Relaxed structures: P42/nmc ZrO2(001) on Pca21 CoAsS(010)

5 cells of ZrO2(001) on 2 of CoAsS(010), with [2-10] along [101]; the film is strained by −2.5% and −2.6% in the plane and +1.3% along its normal. The learned potential PET-MAD placed the film on the substrate, for up to three pairs of terminations. DFT then relaxed up to 6 Å on each side of the interface, with the rest of the substrate held and the rest of the film rigid, and the same atoms of each slab alone.

The interface (32 As, 32 Co, 70 O, 32 S and 35 Zr atoms), relaxed in r2SCAN+rVV10:
201
Lattice="5.5386 5.544 0 -5.5386 5.544 0 0 0 53.76" pbc="T T F"
S 0.743 3.475 6.854
S -2.026 4.838 6.853
S 3.513 4.838 6.853
S 0.743 9.019 6.854
Co -2.802 2.874 7.532
Co 2.736 2.874 7.532
Co -0.032 5.437 7.533
Co -0.031 10.981 7.533
As -0.669 2.096 8.042
As -3.436 6.215 8.043
As 2.103 6.215 8.043
As -0.669 7.64 8.042
As -3.439 3.445 9.605
As 2.1 3.445 9.605
As -0.67 4.868 9.605
As -0.67 10.412 9.605
Co -0.006 2.726 10.304
Co -2.774 5.588 10.304
Co 2.765 5.588 10.304
Co -0.006 8.27 10.304
S -2.092 2.109 10.896
S -4.862 6.206 10.895
S 0.677 6.206 10.895
S -2.092 7.653 10.896
S 0.666 3.426 12.346
S -2.103 4.89 12.346
S 3.435 4.89 12.346
S 0.666 8.97 12.346
Co -2.766 2.801 12.957
Co 2.772 2.801 12.957
Co 0.003 5.515 12.957
Co 0.003 11.059 12.957
As -0.65 2.108 13.675
As -3.42 6.208 13.675
As 2.119 6.208 13.675
As -0.65 7.652 13.675
As -3.42 3.436 15.12
As 2.119 3.436 15.12
As -0.65 4.88 15.12
As -0.65 10.424 15.12
Co 0.003 2.743 15.838
Co -2.766 5.573 15.838
Co 2.772 5.573 15.838
Co 0.003 8.287 15.838
S -2.103 2.118 16.449
S -4.873 6.198 16.449
S 0.666 6.198 16.449
S -2.103 7.662 16.449
S 0.666 3.426 17.896
S -2.103 4.89 17.896
S 3.435 4.89 17.896
S 0.666 8.97 17.896
Co -2.766 2.801 18.508
Co 2.772 2.801 18.508
Co 0.003 5.515 18.508
Co 0.003 11.059 18.508
As -0.65 2.108 19.225
As -3.42 6.208 19.225
As 2.119 6.208 19.225
As -0.65 7.652 19.225
As -3.42 3.436 20.67
As 2.119 3.436 20.67
As -0.65 4.88 20.67
As -0.65 10.424 20.67
Co 0.003 2.743 21.388
Co -2.766 5.573 21.388
Co 2.772 5.573 21.388
Co 0.003 8.287 21.388
S -2.103 2.118 21.999
S -4.873 6.198 21.999
S 0.666 6.198 21.999
S -2.103 7.662 21.999
S 0.681 3.439 23.434
S -2.093 4.891 23.435
S 3.447 4.89 23.461
S 0.673 8.977 23.452
Co -2.761 2.804 24.049
Co 2.777 2.805 24.08
Co 0.009 5.523 24.055
Co 0.008 11.062 24.075
As -0.639 2.12 24.733
As -3.404 6.207 24.773
As 2.127 6.196 24.777
As -0.651 7.661 24.764
As -3.416 3.441 26.218
As -0.668 4.888 26.215
As 2.114 3.433 26.271
As -0.622 10.442 26.315
Co -0.054 2.761 26.831
Co 2.717 5.537 26.931
Co -2.737 5.6 26.878
Co 0.037 8.272 26.869
S 0.814 0.867 27.373
S 3.481 7.537 27.38
S 0.658 6.201 27.49
S -1.976 7.653 27.58
O -0.307 3.285 28.823
O 2.646 4.74 28.884
O -2.441 5.071 28.857
O 1.436 8.208 29.185
O 0.144 10.473 29.311
Zr -2.219 3.229 29.751
Zr 1.034 4.091 29.963
Zr -3.842 5.966 30.011
Zr -0.125 7.508 30.054
Zr 4.021 5.225 30.24
O 1.499 2.331 30.837
O 0.381 5.762 30.836
O 3.481 7.032 31.005
O -1.051 8.991 31.108
O -3.201 4.422 31.243
O -0.741 3.619 31.5
O -1.965 6.691 31.482
O 0.168 0.234 31.698
O 2.441 4.614 31.68
O 0.993 7.873 31.799
Zr -0.457 1.924 32.645
Zr -2.562 8.339 32.57
Zr -1.578 5.11 32.66
Zr 1.771 6.26 32.686
Zr 0.683 9.606 32.741
O 1.25 2.431 33.64
O 0.094 5.717 33.687
O 3.453 6.867 33.69
O -3.196 4.614 33.801
O -1.022 9.059 33.751
O -0.983 3.49 34.212
O -2.1 6.828 34.193
O 0.122 0.204 34.269
O 2.305 4.7 34.294
O 1.229 7.944 34.29
Zr -2.651 2.959 35.305
Zr 0.672 4.068 35.305
Zr 3.995 5.177 35.305
Zr -3.759 6.286 35.305
Zr -0.436 7.394 35.305
O 1.227 2.405 36.372
O -3.204 4.623 36.372
O 0.12 5.732 36.372
O 3.443 6.84 36.372
O -0.988 9.058 36.372
O 0.121 0.188 36.873
O -0.987 3.515 36.873
O 2.336 4.623 36.873
O -2.095 6.841 36.873
O 1.228 7.95 36.873
Zr -0.437 1.849 37.94
Zr 2.886 2.958 37.94
Zr -1.545 5.176 37.94
Zr 1.778 6.284 37.94
Zr 0.671 9.611 37.94
O 1.225 2.404 39.007
O -3.205 4.622 39.007
O 0.118 5.73 39.007
O 3.441 6.839 39.007
O -0.99 9.057 39.007
O 0.119 0.185 39.508
O -0.989 3.512 39.508
O 2.334 4.62 39.508
O -2.096 6.838 39.508
O 1.227 7.947 39.508
Zr -2.651 2.959 40.573
Zr 0.672 4.068 40.573
Zr 3.995 5.177 40.573
Zr -3.759 6.286 40.573
Zr -0.436 7.394 40.573
O 1.231 2.406 41.614
O -3.2 4.624 41.614
O 0.123 5.733 41.614
O 3.446 6.841 41.614
O -0.985 9.059 41.614
O 0.122 0.189 42.187
O -0.986 3.516 42.187
O 2.338 4.625 42.187
O -2.093 6.842 42.187
O 1.23 7.951 42.187
Zr -0.442 1.847 43.224
Zr 2.882 2.956 43.224
Zr -1.549 5.174 43.224
Zr 1.774 6.283 43.224
Zr 0.666 9.609 43.224
O 1.217 2.417 44.231
O -3.214 4.634 44.231
O 0.109 5.743 44.231
O 3.433 6.852 44.231
O -0.998 9.069 44.231
O 0.109 0.2 44.92
O -0.999 3.527 44.92
O 2.324 4.635 44.92
O -2.106 6.853 44.92
O 1.217 7.962 44.92
Zr -2.66 2.972 45.9
Zr 0.663 4.08 45.9
Zr 3.986 5.189 45.9
Zr -3.768 6.298 45.9
Zr -0.445 7.407 45.9
O 1.216 2.417 46.888
O -3.215 4.634 46.888
O 0.108 5.743 46.888
O 3.431 6.852 46.888
O -1 9.07 46.888

The strained slab of P42/nmc ZrO2(001) alone (70 O and 35 Zr atoms), relaxed in r2SCAN+rVV10:
105
Lattice="5.5386 5.544 0 -5.5386 5.544 0 0 0 32" pbc="T T F"
O -0.768 3.652 7.057
O 2.555 4.76 7.057
O -5.198 5.869 7.056
O -1.875 6.978 7.056
O 1.448 8.086 7.057
Zr -2.429 3.097 8.036
Zr 0.895 4.206 8.036
Zr 4.218 5.314 8.036
Zr -3.536 6.423 8.036
Zr -0.213 7.532 8.036
O 1.446 2.542 9.016
O -2.984 4.759 9.016
O 0.338 5.868 9.016
O 3.662 6.977 9.016
O -0.769 9.194 9.017
O -0.767 3.651 9.707
O 2.555 4.76 9.707
O -5.198 5.869 9.707
O -1.876 6.978 9.707
O 1.448 8.086 9.707
Zr -0.196 1.993 10.717
Zr -1.304 5.32 10.717
Zr 2.019 6.429 10.717
Zr -2.412 8.646 10.717
Zr 0.911 9.755 10.717
O 1.464 2.549 11.754
O -2.967 4.766 11.754
O 0.356 5.875 11.754
O 3.679 6.984 11.754
O -0.752 9.201 11.754
O -0.75 3.658 12.322
O 2.573 4.767 12.322
O -5.181 5.876 12.322
O -1.858 6.985 12.322
O 1.465 8.093 12.322
Zr -2.412 3.104 13.367
Zr 0.911 4.213 13.367
Zr 4.234 5.321 13.367
Zr -3.52 6.43 13.367
Zr -0.196 7.539 13.367
O 1.467 2.55 14.433
O -2.964 4.767 14.433
O 0.359 5.876 14.433
O 3.682 6.985 14.433
O -0.749 9.203 14.433
O -0.748 3.659 14.934
O 2.575 4.768 14.934
O -5.179 5.877 14.934
O -1.856 6.986 14.934
O 1.468 8.094 14.934
Zr -0.198 1.994 16.001
Zr -1.306 5.32 16.001
Zr 2.017 6.429 16.001
Zr -2.413 8.647 16.001
Zr 0.91 9.755 16.001
O 1.465 2.549 17.068
O -2.966 4.766 17.068
O 0.357 5.875 17.068
O 3.68 6.984 17.068
O -0.751 9.201 17.068
O -0.749 3.656 17.569
O 2.574 4.765 17.569
O -5.18 5.874 17.569
O -1.857 6.982 17.569
O 1.466 8.091 17.569
Zr -2.412 3.104 18.634
Zr 0.911 4.213 18.634
Zr 4.234 5.321 18.634
Zr -3.52 6.43 18.634
Zr -0.196 7.539 18.634
O 1.47 2.551 19.675
O -2.961 4.768 19.675
O 0.362 5.877 19.675
O 3.685 6.986 19.675
O -0.745 9.204 19.675
O -0.746 3.66 20.248
O 2.577 4.769 20.248
O -5.177 5.878 20.248
O -1.854 6.987 20.248
O 1.469 8.096 20.248
Zr -0.202 1.992 21.285
Zr -1.31 5.318 21.285
Zr 2.013 6.427 21.285
Zr -2.418 8.645 21.285
Zr 0.905 9.754 21.285
O 1.456 2.561 22.292
O -2.975 4.779 22.292
O 0.349 5.888 22.292
O 3.672 6.996 22.292
O -0.759 9.214 22.292
O -0.76 3.671 22.981
O 2.564 4.78 22.981
O -5.19 5.889 22.981
O -1.867 6.998 22.981
O 1.456 8.106 22.981
Zr -2.421 3.116 23.961
Zr 0.902 4.225 23.961
Zr 4.225 5.334 23.961
Zr -3.529 6.443 23.961
Zr -0.206 7.551 23.961
O 1.455 2.562 24.95
O -2.976 4.779 24.95
O 0.347 5.888 24.95
O 3.67 6.997 24.95
O -0.76 9.214 24.95
